Relaxed surfaces of Te5Se2Be7 (C2)

Miller indices refer to the conventional cell with roughly a = 12.3 Å, b = 5.5 Å, c = 8.7 Å, beta = 98.1°. A slab's termination, or an adsorbate's site, needn't be the most stable one. Unless it was free, the lattice is the bulk crystal's, which may come from another functional.

A (102) slab (42 Be, 12 Se and 30 Te atoms), relaxed in r2SCAN:
84
Lattice="5.4939 0 0 0 27.1889 0 0 0 24.193" pbc="T T F"
Te 5.493 0.025 6.982
Te 5.489 3.883 7.023
Te 0.003 11.64 7.024
Te 0.002 15.468 7.021
Te 5.439 19.478 6.986
Se 5.465 7.767 7.246
Se 5.488 23.312 7.176
Be 1.067 17.501 7.603
Be 1.031 21.477 7.635
Be 1.195 1.948 7.719
Be 1.003 5.936 7.671
Be 1.011 9.591 7.677
Be 0.986 25.16 7.661
Be 1.192 13.556 7.774
Be 4.157 0.105 9.042
Be 4.279 23.327 9.048
Be 4.122 3.789 9.073
Be 4.141 11.756 9.078
Be 4.151 15.409 9.085
Se 2.828 1.941 9.174
Te 2.831 5.849 9.162
Be 4.337 7.768 9.172
Te 2.833 9.694 9.175
Se 2.827 13.584 9.234
Te 2.828 17.465 9.172
Be 4.285 19.415 9.165
Te 2.832 21.367 9.169
Te 2.827 25.266 9.152
Te 0.066 0.007 11.083
Be 1.532 1.961 11.054
Te 0.06 3.889 11.078
Be 1.387 5.923 11.134
Se 0.072 7.759 11.107
Be 1.353 9.609 11.134
Te 0.063 11.683 11.089
Te 0.059 15.507 11.105
Be 1.36 17.581 11.134
Se 0.067 19.422 11.096
Be 1.382 21.254 11.15
Te 0.067 23.301 11.131
Be 1.596 13.593 11.175
Be 1.529 25.241 11.231
Be 4.276 7.774 12.962
Be 4.129 11.76 13.043
Be 4.343 19.422 13.018
Te 2.807 1.937 13.115
Be 4.279 3.865 13.139
Te 2.813 5.819 13.11
Te 2.813 9.714 13.062
Se 2.814 13.592 13.097
Be 4.107 15.434 13.059
Te 2.806 17.508 13.088
Te 2.809 21.331 13.104
Be 4.099 23.405 13.059
Se 2.819 25.255 13.086
Be 4.134 27.092 13.059
Se 0.081 3.884 15.019
Te 0.08 7.748 15.041
Te 0.085 11.647 15.024
Be 1.538 13.599 15.028
Te 0.081 15.55 15.021
Se 0.08 19.431 14.959
Te 0.086 23.32 15.018
Be 1.59 25.247 15.021
Te 0.084 27.165 15.031
Be 1.375 2.036 15.12
Be 1.532 9.687 15.145
Be 1.404 17.605 15.108
Be 1.394 21.258 15.115
Be 1.41 5.721 15.151
Be 3.939 19.458 16.419
Be 3.942 3.878 16.474
Be 3.733 7.855 16.532
Be 3.758 23.423 16.516
Be 3.75 27.078 16.522
Be 3.778 11.537 16.558
Be 3.814 15.513 16.59
Se 2.718 25.248 16.947
Se 2.741 9.702 17.017
Te 2.742 1.942 17.17
Te 2.746 5.8 17.211
Te 2.692 13.536 17.207
Te 2.749 17.547 17.172
Te 2.749 21.375 17.169

A (30-1) slab (42 Be, 12 Se and 30 Te atoms), relaxed in r2SCAN:
84
Lattice="5.4939 0 0 0 27.1815 0 0 0 24.1774" pbc="T T F"
Te 2.78 1.814 6.93
Te 2.786 5.782 6.905
Te 2.751 9.803 6.974
Te 2.725 13.667 7.095
Te 2.748 17.525 7.051
Se 2.754 21.406 7.23
Se 2.745 25.125 7.197
Be 1.634 3.805 7.498
Be 1.684 7.765 7.535
Be 1.718 26.982 7.607
Be 1.572 11.705 7.746
Be 1.749 19.572 7.736
Be 1.779 23.267 7.749
Be 1.563 15.61 7.795
Be 4.103 9.858 9.036
Be 3.96 1.914 9.096
Te 5.405 3.872 9.111
Be 3.946 5.83 9.085
Te 5.406 7.787 9.09
Be 4.159 13.626 9.1
Be 4.084 17.383 9.109
Be 3.94 21.338 9.107
Be 3.968 25.185 9.06
Te 5.407 27.143 9.132
Se 5.404 11.714 9.155
Se 5.407 15.535 9.221
Te 5.413 19.412 9.243
Te 5.408 23.258 9.224
Se 2.675 1.962 10.997
Be 1.44 3.877 11.039
Se 2.677 5.794 10.994
Be 1.369 7.657 11.049
Te 2.678 9.712 11.038
Be 1.196 11.648 11.018
Be 1.376 0.107 11.105
Te 2.676 13.583 11.08
Be 1.227 15.527 11.087
Te 2.675 25.233 11.139
Te 2.685 17.481 11.152
Te 2.676 21.372 11.226
Be 1.227 19.429 11.328
Be 1.201 23.306 11.325
Be 3.974 5.813 12.849
Be 3.948 1.936 12.852
Te 5.422 0.009 13.038
Te 5.423 3.87 12.951
Te 5.432 7.761 13.025
Be 3.974 9.715 13.091
Te 5.423 11.66 13.097
Te 5.425 15.53 13.14
Be 4.116 17.585 13.128
Be 4.187 21.365 13.139
Be 4.123 25.135 13.072
Be 3.943 13.594 13.159
Se 5.424 19.448 13.183
Se 5.422 23.28 13.18
Te 2.666 5.83 14.935
Te 2.661 1.984 14.953
Se 2.66 9.707 14.956
Se 2.657 13.528 15.022
Te 2.66 25.28 15.045
Be 1.221 0.057 15.118
Be 1.193 3.904 15.071
Be 1.337 7.859 15.068
Be 1.412 11.616 15.077
Be 1.356 15.385 15.141
Te 2.659 17.455 15.087
Be 1.199 19.412 15.092
Te 2.658 21.37 15.067
Be 1.213 23.328 15.082
Be 4.526 1.975 16.429
Be 4.496 5.671 16.442
Be 4.31 9.632 16.383
Be 4.319 13.537 16.432
Be 4.431 17.477 16.642
Be 4.464 25.442 16.571
Be 4.381 21.438 16.679
Se 0.007 3.836 16.948
Se 5.492 0.117 16.981
Te 0.001 7.717 17.127
Te 5.472 11.575 17.082
Te 0.004 15.439 17.203
Te 0.033 23.428 17.247
Te 0.039 19.46 17.273

A (22-3) slab (42 Be, 12 Se and 30 Te atoms), relaxed in r2SCAN with the first 28 atoms held:
84
Lattice="6.7269 0 0 -2.2526 22.1968 0 0 0 24.2158" pbc="T T F"
Be 5.544 3.943 11.037
Be 1.064 19.774 11.015
Te 3.37 0.001 11.141
Te 1.114 3.17 11.136
Te 5.584 6.358 11.113
Te 1.113 12.687 11.143
Be -1.14 13.615 11.131
Se -1.115 15.881 11.128
Be 3.481 16.584 11.129
Be 3.301 7.219 11.242
Se 3.345 9.49 11.152
Be 1.226 10.258 11.156
Te 3.375 19.009 11.163
Be 1.069 0.747 11.259
Be 4.432 10.261 12.957
Be -0.068 16.627 12.979
Be 4.594 0.746 13.099
Te 4.481 3.175 13.085
Be 2.228 4.102 13.073
Se 2.253 6.368 13.071
Be 0.122 7.072 13.072
Te 0.016 9.497 13.105
Te 4.485 12.685 13.083
Te 2.23 15.854 13.078
Te -0.028 19.042 13.056
Se 4.46 22.174 13.094
Be 2.185 13.431 13.201
Be 4.416 19.903 13.184
Te 3.41 0.03 7.032
Te 1.126 3.302 7.03
Te 3.464 9.579 7.048
Te 3.415 19.09 7.042
Te -0.962 15.902 7.064
Se 5.592 6.314 7.214
Se 1.192 12.705 7.189
Be 1.39 1.052 7.648
Be 3.675 16.833 7.613
Be 3.74 7.307 7.683
Be 1.407 10.612 7.654
Be -0.695 13.615 7.668
Be 5.785 4.234 7.792
Be 1.324 19.964 7.776
Be -0.079 7.068 9.017
Be 2.175 13.44 9.048
Be 4.435 0.896 9.097
Be 2.319 3.897 9.108
Be 4.551 19.767 9.124
Te 6.705 0.007 9.215
Se 4.461 3.173 9.18
Te 2.232 6.325 9.21
Te -0.011 9.488 9.174
Be 4.398 10.23 9.244
Te 4.468 12.671 9.173
Te 2.219 15.858 9.179
Be -0.075 16.712 9.228
Se -0.037 19.002 9.202
Be 1.023 0.719 14.979
Te 1.103 3.162 15.047
Te 5.59 6.347 15.048
Be 3.265 7.087 14.989
Te 3.335 9.51 15.003
Te -1.143 15.833 15.01
Se 3.344 19.032 15.018
Te 1.093 22.167 15.034
Se 1.107 12.667 15.057
Be -1.044 13.396 15.131
Be 3.321 16.744 15.105
Be 1.198 19.744 15.112
Be 5.54 3.934 15.189
Be 1.067 10.392 15.163
Be 0.303 7.484 16.547
Be 4.908 10.429 16.524
Be 2.496 13.604 16.465
Be 4.659 19.989 16.464
Be 4.717 1.144 16.552
Be 2.619 4.134 16.574
Be 0.292 16.851 16.571
Se 4.517 3.23 17.039
Se 0.096 9.588 17.008
Te 0.011 0.061 17.136
Te 2.334 6.419 17.176
Te 4.568 12.667 17.196
Te 2.331 15.872 17.189
Te 0.022 19.095 17.182

A (421) slab (42 Be, 12 Se and 30 Te atoms), relaxed in r2SCAN with the first 28 atoms held:
84
Lattice="11.6535 0 0 -1.2939 12.8154 0 0 0 24.1874" pbc="T T F"
Be 5.26 2.261 11.041
Be 0.07 4.071 11.014
Be 10.25 0.404 11.128
Te 3.241 0.916 11.123
Te 9.677 2.751 11.131
Te 4.533 4.579 11.131
Te -0.613 6.399 11.121
Te 5.823 8.235 11.13
Be 7.719 9.739 11.134
Se 0.658 10.047 11.146
Be 2.476 11.362 11.106
Se 7.113 11.923 11.11
Be 6.562 5.926 11.232
Be 1.33 7.877 11.23
Be 9.597 6.786 13.048
Be -0.567 10.5 12.983
Be 5.897 12.311 12.956
Te 0.001 0.003 13.072
Te 6.508 1.823 13.063
Te 1.29 3.659 13.072
Be 3.187 5.164 13.076
Se 7.78 5.471 13.088
Se 2.581 7.347 13.052
Be 4.424 8.643 13.07
Te 9.069 9.156 13.064
Te 3.85 10.991 13.073
Be 2.03 1.35 13.174
Be 8.451 3.301 13.172
Te 3.186 0.999 7.036
Te 9.675 2.817 7.033
Te 4.476 4.599 7.037
Te 0.517 10.051 7.003
Te 6.939 11.942 7.041
Se 10.992 6.356 7.219
Se 5.769 8.267 7.166
Be 10.017 0.556 7.602
Be 2.236 11.551 7.607
Be 6.098 6.205 7.682
Be 0.86 7.805 7.662
Be 7.325 9.68 7.653
Be 4.972 2.382 7.752
Be -0.259 4.302 7.788
Be 4.614 8.65 9.024
Be 1.931 1.498 9.104
Be 8.345 3.122 9.087
Be 3.187 4.962 9.103
Be 9.812 6.822 9.052
Se 6.507 1.813 9.204
Se 1.317 3.673 9.173
Te 7.789 5.481 9.17
Te 2.587 7.311 9.186
Te 9.078 9.153 9.159
Be -0.531 10.48 9.198
Te 3.904 10.974 9.169
Be 5.87 12.439 9.216
Te -1.276 12.809 9.18
Se 3.259 0.895 15.029
Se 9.714 2.756 15.002
Te 4.548 4.576 15.017
Be 6.595 5.9 15.019
Te -0.635 6.394 15.005
Be 1.409 7.744 14.971
Te 5.847 8.228 15.042
Te 0.687 10.065 15.01
Te 7.137 11.905 15.026
Be 10.356 0.565 15.105
Be 5.106 2.198 15.08
Be -0.078 4.033 15.107
Be 7.862 9.597 15.149
Be 2.624 11.54 15.146
Be 1.708 1.425 16.468
Be 8.18 3.274 16.459
Be 9.383 7.114 16.539
Be 4.155 8.963 16.534
Be 10.559 10.558 16.504
Be 5.375 12.412 16.519
Be 2.903 5.189 16.589
Se 8.998 9.175 17.02
Se 3.786 11.05 16.987
Te 11.587 0.012 17.165
Te 6.387 1.849 17.16
Te 1.217 3.634 17.168
Te 7.757 5.507 17.153
Te 2.477 7.427 17.182

A (30-1) slab (63 Be, 18 Se and 45 Te atoms), relaxed in r2SCAN with the first 42 atoms held:
126
Lattice="5.4939 0 0 0 27.1815 0 0 0 30.0036" pbc="T T F"
Be 4.026 1.932 12.956
Te 5.493 3.865 13.03
Be 4.061 5.81 12.956
Be 4.2 25.129 13.044
Te 5.493 0 13.066
Te 0.005 7.768 13.06
Te 5.493 11.67 13.089
Te 5.493 15.535 13.054
Be 4.2 17.588 13.075
Se 0.002 19.447 13.054
Be 4.266 21.358 13.06
Se 0.002 23.27 13.066
Be 4.061 9.725 13.163
Be 4.026 13.604 13.163
Be 1.279 19.406 14.898
Be 1.314 23.285 14.898
Te 2.746 1.963 15.031
Te 2.746 5.828 14.996
Be 1.453 7.881 15.017
Se 2.749 9.74 14.996
Be 1.519 11.651 15.002
Se 2.749 13.563 15.008
Be 1.453 15.422 14.987
Te 2.746 17.475 15.008
Te 2.746 21.339 14.972
Te 2.752 25.242 15.002
Be 1.314 0.018 15.105
Be 1.279 3.897 15.105
Be 4.026 9.699 16.84
Be 4.061 13.578 16.84
Se 0.002 0.033 16.938
Be 4.266 1.944 16.944
Se 0.002 3.856 16.95
Be 4.2 5.715 16.929
Te 5.493 11.632 16.914
Te 0.005 15.535 16.944
Te 5.493 23.303 16.938
Te 5.493 7.768 16.95
Be 4.061 17.493 17.047
Te 5.493 19.438 16.973
Be 4.026 21.371 17.047
Be 4.2 25.356 16.959
Te 2.867 1.838 6.983
Te 2.874 5.778 6.972
Te 2.837 9.782 7.009
Te 2.825 17.512 6.981
Te 2.806 13.642 7.072
Se 2.829 21.418 7.152
Se 2.822 25.157 7.168
Be 1.711 3.813 7.566
Be 1.764 7.756 7.585
Be 1.831 19.572 7.646
Be 1.795 27.004 7.622
Be 1.652 11.689 7.749
Be 1.644 15.597 7.738
Be 1.861 23.284 7.681
Be 4.163 17.376 9.04
Be 4.021 21.344 9.025
Be 4.046 25.205 9.032
Te 5.489 7.781 9.14
Be 4.182 9.846 9.075
Be 4.238 13.613 9.08
Te 5.489 19.411 9.143
Te 5.483 23.27 9.144
Be 4.037 1.926 9.157
Te 5.489 3.876 9.187
Be 4.025 5.828 9.16
Se 5.485 11.703 9.158
Se 5.486 15.526 9.16
Te 5.489 27.159 9.155
Be 1.279 11.645 11.016
Be 1.309 15.524 11.015
Be 1.456 0.116 11.132
Se 2.763 1.966 11.069
Be 1.524 3.876 11.116
Se 2.764 5.793 11.076
Be 1.453 7.654 11.095
Te 2.762 9.711 11.086
Te 2.757 13.58 11.065
Te 2.765 17.478 11.084
Te 2.753 21.372 11.142
Te 2.753 25.239 11.11
Be 1.308 19.426 11.217
Be 1.282 23.308 11.231
Be 1.308 3.877 18.787
Be 1.282 27.177 18.772
Te 2.753 1.931 18.862
Te 2.765 5.824 18.92
Te 2.757 9.723 18.939
Te 2.762 13.592 18.918
Be 1.453 15.649 18.909
Se 2.764 17.51 18.928
Be 1.524 19.427 18.888
Se 2.763 21.337 18.935
Be 1.456 23.187 18.872
Te 2.753 25.245 18.893
Be 1.309 7.779 18.989
Be 1.279 11.658 18.988
Se 5.486 7.777 20.844
Se 5.485 11.6 20.845
Be 4.025 17.475 20.844
Te 5.489 19.426 20.817
Be 4.037 21.377 20.847
Te 5.489 23.325 20.848
Te 5.483 0.033 20.859
Te 5.489 3.891 20.86
Be 4.238 9.69 20.924
Be 4.182 13.456 20.929
Te 5.489 15.522 20.864
Be 4.021 1.959 20.979
Be 4.163 5.927 20.964
Be 4.046 25.279 20.972
Be 1.861 0.019 22.322
Be 1.644 7.706 22.266
Be 1.652 11.613 22.255
Be 1.831 3.731 22.357
Be 1.764 15.546 22.419
Be 1.711 19.49 22.438
Be 1.795 23.48 22.381
Se 2.822 25.327 22.835
Se 2.829 1.885 22.852
Te 2.806 9.661 22.931
Te 2.825 5.791 23.023
Te 2.837 13.521 22.995
Te 2.874 17.525 23.031
Te 2.867 21.464 23.021
